Relaxed crystal structures

MgTe (F-43m), no spin, relaxed in r2SCAN+rVV10:
{"group": "F-43m", "cell": {"a": 6.441}, "sites": [["Mg", "4a", 0, 0, 0], ["Te", "4c", 0.25, 0.25, 0.25]]}
